Relaxed structures: amorphous Zr39Hf37Al24 oxide

A learned potential made each cell by melting and quenching, and DFT then relaxed it at 0 K.

A cell of the glass, with its volume free (Al8Hf13O66Zr14), relaxed in r2SCAN+rVV10:
101
Lattice="10.6214 0 0 0 10.6214 0 0 0 10.6214" pbc="T T T"
O 7.233 2.178 0.087
O 1.806 7.188 0.085
O 1.356 10.46 0.127
O 10.607 3.105 0.4
O 8.738 8.009 0.383
O 4.046 9.517 0.469
Zr 2.891 5.352 0.637
Zr 10.493 6.964 0.648
O 3.777 3.43 0.748
Al 5.642 8.936 1.291
O 9.544 0.757 1.435
O 5.034 1.322 1.408
O 7.136 9.949 1.426
O 1.025 5.315 1.604
O 8.601 4.41 1.753
Zr 7.218 1.233 1.897
Al 10.377 4.139 1.855
O 4.178 5.997 1.957
Al 8.281 8.543 2.051
Zr 2.895 10.129 2.067
Al 4.642 2.918 2.212
O 6.733 7.652 2.197
O 6.359 3.305 2.446
O 1.745 1.264 2.614
O 9.731 7.396 2.582
O 1.165 9.238 2.604
O 4.557 8.876 2.844
Hf 10.594 0.379 3.195
Zr 5.321 6.82 3.344
O 8.433 1.815 3.52
O 8.957 9.663 3.509
O 10.195 4.037 3.64
Hf 7.943 3.969 3.688
O 6.235 0.247 3.761
O 3.839 3.095 3.754
O 6.854 5.661 4.055
O 3.335 0.127 4.178
Zr 0.185 7.959 4.216
Hf 2.395 1.873 4.604
O 1.285 6.237 4.731
O 0.229 1.607 4.79
O 4.198 5.681 4.776
Zr 7.871 0.349 4.877
Hf 4.95 9.687 4.912
O 6.137 8.03 5.025
O 0.652 9.773 5.016
O 6.663 3.101 5.147
O 3.232 8.318 5.145
O 9.245 7.549 5.449
Hf 4.871 3.897 5.526
Hf 0.192 4.639 5.533
Al 2.894 6.629 5.486
O 8.7 4.839 5.576
O 1.966 3.635 5.795
Zr 7.401 6.687 5.951
O 4.111 2.048 6.093
O 6.365 0.042 6.303
O 8.44 1.662 6.372
Zr 2.16 9.577 6.503
O 9.034 10.103 6.531
O 1.908 1.101 6.559
O 1.051 7.869 6.741
O 6.383 5.069 6.772
Hf 10.464 1.183 6.949
O 4.14 10.058 6.899
O 10.125 3.262 6.988
Zr 7.827 3.474 6.969
O 3.277 6.398 7.161
Al 4.992 1.016 7.337
Zr 9.728 8.361 7.424
O 4.206 4.116 7.483
O 0.34 5.545 7.502
Hf 2.638 2.879 7.691
O 8.302 6.98 7.786
O 5.688 7.596 7.844
O 6.366 2.175 7.9
Hf 7.629 0.324 8.037
O 0.557 10.126 8.023
Zr 5.231 5.675 8.497
Zr 1.888 6.65 8.499
O 2.672 8.761 8.584
O 3.812 1.64 8.702
O 0.93 2.217 8.711
O 8.18 9.215 8.763
O 9.27 1.152 8.853
O 8.477 3.813 8.852
Hf 10.547 4.109 8.92
O 5.749 0.102 8.956
Zr 4.713 8.93 9.002
O 1.962 4.576 9.224
O 0.118 7.936 9.246
Al 1.266 9.295 9.469
Al 7.612 7.719 9.584
O 3.828 6.392 9.694
O 5.708 4.04 9.799
O 6.978 6.055 9.787
Hf 5.227 2.142 10.081
O 9.719 5.452 10.259
O 6.074 8.315 10.313
Hf 10.548 1.23 10.4
Hf 7.629 4.362 10.55

A cell of the glass, with its volume free (Al8Hf13O64Zr13), relaxed in r2SCAN+rVV10:
98
Lattice="10.4756 0 0 0 10.4756 0 0 0 10.4756" pbc="T T T"
Hf 5.836 8.081 0.135
O 0.509 2.256 0.338
O 6.37 3.37 0.299
O 8.894 3.981 0.255
O 7.824 1.073 0.381
Al 0.149 4.264 0.386
O 6.545 6.143 0.394
O 10.131 6.214 0.392
O 3.662 8.644 0.525
O 9.97 9.879 0.495
O 4.157 2.011 0.591
O 7.627 8.846 0.697
Al 2.731 7.151 0.818
Al 0.703 0.589 1.011
Hf 3.41 3.938 1.056
Hf 3.926 0.147 1.236
O 3.88 5.973 1.421
Zr 7.929 2.772 1.605
O 1.478 4.496 1.588
Al 10.303 6.978 1.916
O 1.474 7.597 1.942
O 2.076 0.125 2.054
Zr 8.339 10.077 2.124
O 5.561 7.85 2.183
Zr 5.772 5.761 2.476
O 10.155 0.642 2.62
O 4.487 3.991 2.774
O 9.674 8.434 2.78
O 9.511 3.205 2.938
O 7.073 4.121 2.894
O 7.357 1.292 2.971
O 4.819 10.384 2.992
O 10.13 5.804 3.212
Zr 1.268 9.187 3.331
Al 1.022 4.664 3.492
O 1.926 3.033 3.658
O 7.568 6.426 3.687
O 7.382 9.222 3.756
O 2.984 8.419 4.062
Hf 5.028 8.528 4.074
Zr 0.255 1.936 4.157
Zr 8.554 4.69 4.221
O 4.99 6.39 4.267
Hf 5.931 1.074 4.405
O 2.27 5.561 4.417
Hf 3.605 3.93 4.642
Zr 8.7 7.885 4.613
O 1.297 0.199 4.744
O 4.183 1.915 5.002
O 0.511 8.19 5.033
O 0.022 4.016 5.051
O 5.673 9.951 5.488
O 9.603 1.069 5.615
O 5.418 4.194 5.618
Hf 2.365 7.181 5.781
O 9.084 6.282 5.899
O 6.81 1.837 6.018
O 8.145 3.866 6.144
O 4.376 7.996 6.099
Zr 5.44 6.148 6.332
O 2.65 3.488 6.407
O 6.914 7.551 6.36
O 8.931 8.944 6.418
Hf 0.351 9.848 6.409
O 3.534 5.883 6.9
Zr 3.497 1.667 6.987
Al 6.393 3.433 6.959
Hf 9.971 4.688 6.967
O 1.696 0.714 7.244
Hf 8.476 1.617 7.193
O 1.042 6.015 7.19
O 1.855 8.608 7.207
Zr 5.836 9.164 7.424
Al 8.483 7.377 7.462
O 10.102 2.816 7.745
O 6.236 5.062 7.893
O 4.175 10.348 7.875
O 5.109 2.457 7.967
O 9.824 0.313 8.211
Zr 2.585 4.646 8.202
O 7.156 0.262 8.263
O 8.853 5.75 8.405
O 7.474 2.895 8.491
O 9.852 8.03 8.639
O 2.571 2.616 8.696
O 7.262 8.153 8.742
O 4.739 8.003 8.781
Hf 0.885 1.663 8.867
Zr 2.887 9.044 8.893
O 0.756 4.692 9.224
Al 0.292 6.577 9.205
Zr 8.672 9.551 9.463
Hf 7.362 4.804 9.58
Hf 6.054 1.651 9.656
O 1.978 7.175 9.651
O 3.744 4.688 9.762
O 1.914 0.086 9.97
O 5.47 10.262 10.391

A cell of the glass, with its volume free (Al8Hf13O66Zr14), relaxed in r2SCAN+rVV10:
101
Lattice="10.7804 0 0 0 10.7804 0 0 0 10.7804" pbc="T T T"
O 3.783 9.653 0.26
O 10.344 2.551 0.404
O 9.622 5.919 0.428
Zr 1.608 2.265 0.505
O 1.525 4.398 0.507
O 5.622 0.977 0.849
Hf 3.036 7.777 0.816
O 5.27 7.797 0.964
O 8.87 8.215 1.035
Hf 8.877 10.356 0.993
O 7.921 3.681 1.192
O 0.837 7.322 1.446
O 7.34 6.127 1.507
Zr 5.449 9.801 1.475
Zr 4.659 2.654 1.694
O 5.188 4.538 1.653
Al 1.232 5.578 1.781
O 2.867 1.749 1.975
O 2.914 6.066 2.003
O 10.68 10.073 2.181
O 7.35 9.905 2.29
O 8.884 1.148 2.372
Hf 9.525 3.24 2.421
Al 6.802 4.62 2.389
Zr 9.199 6.546 2.531
O 0.61 2.352 2.674
O 10.668 4.975 2.671
O 2.706 8.797 2.737
Al 0.9 8.763 2.955
O 6.462 2.585 3.159
O 5.096 10.371 3.429
O 3.659 3.505 3.477
O 8.346 4.697 3.457
Zr 4.068 5.521 3.547
Hf 7.129 0.672 3.598
Al 2.191 2.516 3.657
O 10.547 7.599 3.675
Zr 10.559 0.718 3.805
O 5.001 7.531 3.865
O 8.078 7.543 3.99
Al 4.03 9.007 3.981
O 6.045 5.073 4.083
O 1.951 0.86 4.222
O 9.158 2.486 4.38
O 8.775 10.535 4.647
O 2.593 6.22 4.672
O 0.521 9.666 4.66
Zr 7.422 3.486 5.038
O 1.534 3.384 5.078
Hf 9.518 8.561 5.185
Zr 6.517 6.922 5.273
O 6.922 1.388 5.451
O 3.147 9.171 5.495
O 10.765 1.177 5.989
Zr 1.911 10.732 5.99
O 6.632 8.781 6.092
Hf 2.52 7.274 6.284
O 7.023 5.084 6.433
O 4.727 6.729 6.373
O 0.427 7.476 6.414
O 8.534 7.207 6.485
Hf 8.664 0.886 6.578
Hf 0.866 2.92 6.769
O 2.687 1.591 6.975
O 8.071 2.858 6.971
O 9.364 9.704 6.978
O 10.498 4.524 7.099
Hf 10.033 6.351 7.537
O 2.613 5.819 7.624
Zr 7.639 8.799 7.772
O 1.259 10.061 7.846
O 7.344 0.064 7.979
O 3.432 8.293 8.075
Hf 6.946 4.09 8.213
O 4.811 4.397 8.173
O 10.019 1.472 8.421
Zr 4.629 6.526 8.356
Zr 3.901 2.489 8.557
O 1.885 3.305 8.634
O 4.42 0.477 8.901
O 6.123 7.836 8.863
Al 0.16 0.062 8.982
O 6.07 2.447 8.951
O 8.87 7.522 9.064
O 0.43 6.402 9.184
Zr 2.9 9.849 9.204
O 8.673 3.879 9.367
Zr 1.958 5.164 9.405
Hf 6.375 0.625 9.664
O 6.891 5.576 9.75
Al 9.29 2.312 9.822
O 1.532 0.693 9.984
O 3.449 6.349 10.122
O 10.023 9.821 10.082
O 1.664 8.534 10.272
O 8.2 1.105 10.475
O 3.618 2.785 10.537
Hf 10.456 7.801 10.478
O 6.953 9.591 10.597
Al 8.253 4.911 10.767
Hf 7.022 7.47 10.753

A cell of the glass, with its volume free (Al10Hf13O67Zr13), relaxed in r2SCAN+rVV10:
103
Lattice="10.7351 0 0 0 10.7351 0 0 0 10.7351" pbc="T T T"
O 9.257 6.445 0.16
Hf 6.858 2.677 0.336
Hf 9.894 8.776 0.357
O 3.828 9.733 0.373
O 7.817 8.728 0.475
Zr 6.972 6.608 0.576
O 6.088 0.749 0.742
Zr 10.454 4.814 0.828
Zr 3.028 5.945 0.837
O 5.034 7.095 0.801
O 1.111 9.375 0.897
O 9.034 2.889 1.015
O 6.696 4.668 1.089
O 1.189 1.791 1.188
O 9.753 0.272 1.353
O 4.843 2.696 1.427
Al 4.398 8.549 1.581
Zr 2.856 2.941 2.067
O 1.417 4.6 2.105
O 3.001 7.668 2.233
Hf 1.264 0.105 2.349
O 3.874 4.973 2.413
O 9.631 8.52 2.385
Hf 7.539 9.149 2.44
O 3.237 0.839 2.494
O 6.971 2.506 2.575
O 10.108 5.824 2.575
O 7.436 7.08 2.555
O 5.496 9.484 2.564
Zr 5.341 1.025 2.815
Zr 8.965 1.758 2.787
Hf 5.642 4.171 2.881
O 7.675 0.24 3.196
Al 9.104 7.052 3.248
O 10.689 0.837 3.715
Al 0.578 5.057 3.699
O 9.947 3.649 3.806
Al 2.37 7.851 3.837
O 4.42 2.804 3.895
O 2.014 9.618 3.903
O 1.857 2.804 3.982
O 6.823 4.773 4.281
O 1.155 6.736 4.38
O 8.068 8.821 4.492
O 8.97 6.345 4.827
O 5.868 0.735 4.877
O 8.671 1.865 4.944
Zr 0.119 2.294 5.13
O 3.477 8.088 5.244
Zr 8.409 4.4 5.305
O 3.88 5.24 5.268
Hf 7.758 10.733 5.341
O 0.964 4.635 5.487
Al 2.783 9.698 5.529
Hf 3.05 3.468 5.556
Al 0.805 6.373 6.224
Hf 7.931 7.647 6.216
Al 5.29 1.055 6.516
O 1.597 2.059 6.518
O 3.915 10.641 6.497
Zr 4.104 6.559 6.63
O 6.13 6.702 6.599
O 10.337 7.677 6.613
O 1.424 10.102 6.559
O 9.808 3.329 6.673
O 7.111 3.567 6.704
O 6.896 9.38 6.661
O 9.24 10.514 6.816
O 4.293 2.465 6.857
O 8.368 5.752 7.054
O 6.914 1.013 7.318
O 2.148 6.999 7.332
O 2.555 4.225 7.544
Zr 10.652 9.38 7.738
Hf 2.556 0.711 7.88
Hf 8.36 2.466 7.942
Zr 0.716 3.478 8.098
Hf 6.585 5.008 8.058
O 0.293 5.559 8.081
O 8.529 8.245 8.189
O 4.613 5.315 8.262
O 10.282 1.692 8.44
Hf 7.637 10.086 8.52
Zr 9.243 6.389 8.78
Zr 3.891 3.362 8.942
O 8.418 4.17 9.023
Al 1.487 6.7 9.016
O 4.253 1.053 9.083
O 2.106 2.263 9.064
O 1.706 10.069 9.051
O 7.144 6.428 9.347
O 0.115 7.873 9.349
O 5.988 9.646 9.331
O 5.965 3.343 9.356
O 9.653 10.16 9.582
O 8.057 1.461 9.755
O 2.806 7.492 9.957
O 0.119 3.494 10.084
Al 5.037 0.002 10.248
Al 2.343 9.131 10.369
Hf 10.167 1.544 10.473
O 1.159 5.856 10.613
O 3.278 4.158 10.701

A cell of the glass, with its volume free (Al8Hf13O66Zr14), relaxed in r2SCAN+rVV10:
101
Lattice="10.5486 0 0 0 10.5486 0 0 0 10.5486" pbc="T T T"
O 9.934 2.227 0.089
O 3.406 3.46 0.371
Zr 4.359 8.756 0.749
Hf 7.705 8.883 0.719
O 9.67 10.387 0.838
Zr 5.559 3.725 0.856
O 9.239 7.551 0.916
O 1.792 5.551 0.954
Zr 0.464 8.923 1.243
O 1.949 1.593 1.256
O 2.457 9.376 1.33
O 6.157 7.748 1.444
O 9.139 3.938 1.605
Zr 10.44 5.622 1.689
Zr 10.534 1.74 1.924
O 6.888 2.395 1.898
O 7.359 10.158 2.242
O 4.436 4.803 2.277
O 6.842 5.07 2.263
O 4.828 10.176 2.292
Hf 2.884 3.584 2.388
O 0.849 3.702 2.383
O 3.762 7.344 2.409
O 4.412 2.059 2.454
O 0.669 7.419 2.615
Zr 2.979 0.381 2.658
Al 6.046 1.01 2.668
Al 7.831 3.707 2.703
O 0.717 10.491 2.894
Hf 5.548 6.433 2.973
O 9.857 5.336 3.734
Zr 2.311 7.302 3.741
O 9.853 2.219 3.755
O 2.261 2.174 3.915
O 8.513 7.744 3.875
O 2.36 5.073 3.971
Zr 7.398 9.252 4.113
O 2.597 9.355 4.183
O 5.599 8.137 4.254
O 6.729 0.896 4.36
O 7.677 3.339 4.382
Hf 0.533 3.916 4.508
Al 0.79 9.906 4.571
O 5.045 5.509 4.809
O 9.313 10.287 4.901
O 0.282 8.351 5.291
O 4.359 0.387 5.447
Zr 8.753 1.717 5.392
Hf 9.394 6.645 5.431
O 7.621 5.813 5.537
Hf 6.451 4.287 5.624
O 3.134 7.169 5.652
O 1.246 0.479 5.927
Zr 3.006 1.918 5.853
O 4.474 3.316 5.85
Hf 3.328 5.115 5.926
O 0.569 5.534 5.873
Zr 4.422 8.826 5.862
O 6.605 9.621 6.015
Al 5.991 0.784 6.074
O 9.958 3.161 6.122
O 1.907 3.617 6.282
O 6.976 2.253 6.549
Al 9.807 9.466 6.528
O 8.647 8.192 6.925
O 9.059 0.438 7.295
O 5.436 7.823 7.449
O 3.041 9.301 7.398
Al 1.731 0.011 7.603
O 9.404 5.851 7.604
Hf 0.234 4.345 7.656
O 6.41 4.562 7.659
O 5.778 0.293 7.843
O 2.96 1.385 7.784
O 3.814 5.535 7.843
O 0.519 9.164 7.768
Zr 7.026 9.048 7.982
O 1.361 6.041 8.433
Hf 2.049 7.878 8.457
Hf 7.052 2.804 8.568
O 9.105 3.165 8.576
Hf 5.675 6.127 8.606
O 1.693 3.588 9.054
Zr 9.444 7.114 9.14
O 1.063 0.676 9.184
O 7.343 7.157 9.221
Zr 9.501 0.666 9.347
O 8.661 9.231 9.38
Al 5.573 0.589 9.573
O 5.263 2.392 9.611
O 7.469 1.093 9.651
Hf 2.699 1.83 9.777
Hf 2.804 5.178 9.843
O 3.483 7.517 9.823
O 0.731 8.077 9.993
O 6.072 9.433 10.056
O 7.269 4.021 10.194
O 9.87 5.339 10.176
O 4.896 5.369 10.244
O 3.948 0.222 10.252
Al 9.037 3.77 10.357

A cell of the glass, with its volume free (Al8Hf13O66Zr14), relaxed in r2SCAN+rVV10:
101
Lattice="10.5999 0 0 0 10.5999 0 0 0 10.5999" pbc="T T T"
Hf 2.247 1.418 0.033
Zr 9.291 3.411 0.325
Hf 10.418 6.534 0.306
O 5.96 7.66 0.295
O 9.275 10.071 0.263
O 1.749 5.788 0.386
Hf 5.461 0.338 0.526
O 7.482 1.637 0.518
O 2.676 3.368 0.532
Hf 5.623 3.594 0.74
O 7.416 4.23 1.234
O 4.388 5.211 1.216
O 8.674 7.385 1.415
Al 8.561 0.538 1.526
Al 2.677 4.819 1.508
O 9.806 5.026 1.567
O 7.084 9.883 1.586
O 1.989 0.299 1.67
O 4.845 1.89 1.684
O 0.67 8.012 1.66
Hf 2.646 8.748 1.728
O 4.503 9.639 1.738
O 9.469 2.141 1.9
Hf 8.038 5.658 2.546
O 3.56 7.257 2.562
O 6.276 6.576 2.867
Hf 9.706 8.478 2.941
Zr 5.968 8.641 2.919
O 9.34 10.549 3.141
O 2.611 4.638 3.222
Al 1.915 0.679 3.389
O 5.327 3.888 3.536
Hf 5.269 1.634 3.692
O 7.27 1.981 3.782
Zr 4.471 5.827 3.804
O 2.333 9.514 3.755
O 0.849 1.956 3.888
Hf 9.389 2.326 3.905
O 9.314 6.617 3.871
O 7.799 8.686 3.924
O 8.267 4.299 4.061
O 5.485 10.274 4.115
O 3.373 1.127 4.241
O 4.896 7.966 4.755
O 10.487 8.823 4.77
Zr 1.799 4.091 4.998
Zr 3.749 9.829 5.249
O 10.345 3.646 5.279
Zr 6.552 3.74 5.258
O 0.885 5.957 5.282
O 5.964 5.692 5.353
Zr 8.743 9.909 5.372
O 5.367 2.132 5.648
O 3.43 5.418 5.602
Hf 9.475 5.479 5.566
O 8.978 1.311 5.659
O 7.022 9.487 6.24
O 2.821 2.949 6.274
Zr 0.831 7.838 6.337
Zr 6.107 7.585 6.393
O 2.746 8.478 6.388
O 8.168 3.968 6.658
O 7.863 6.528 6.736
O 3.201 0.489 7.056
O 9.565 8.954 7.088
Al 4.131 5.264 7.207
O 0.419 0.843 7.291
Al 1.85 1.855 7.298
O 5.4 3.984 7.291
O 10.209 6.436 7.282
Zr 9.537 2.375 7.367
O 4.913 9.152 7.545
Zr 4.639 2.087 7.638
O 6.406 1.109 7.712
O 0.675 3.369 7.683
O 5.25 6.512 7.928
Al 6.492 9.921 7.91
Al 8.882 7.399 8.037
O 1.188 8.548 8.234
Zr 7.157 4.988 8.327
O 7.402 8.421 8.426
Hf 2.996 9.393 8.503
O 8.823 0.87 8.573
O 3.063 5.305 8.601
O 2.77 2.387 8.776
Zr 10.291 10 8.899
O 8.147 3.225 9.08
Al 7.268 1.545 9.305
Hf 1.589 4.148 9.39
O 8.121 6.256 9.427
O 9.719 8.026 9.592
O 1.48 10.53 9.551
O 5.533 2.26 9.728
O 10.338 4.89 9.703
O 6.676 10.286 9.668
O 5.751 4.862 9.785
O 3.882 0.214 9.893
Zr 4.538 6.546 10.14
O 3.226 8.164 10.215
O 0.433 2.431 10.277
Hf 7.744 8.541 10.458
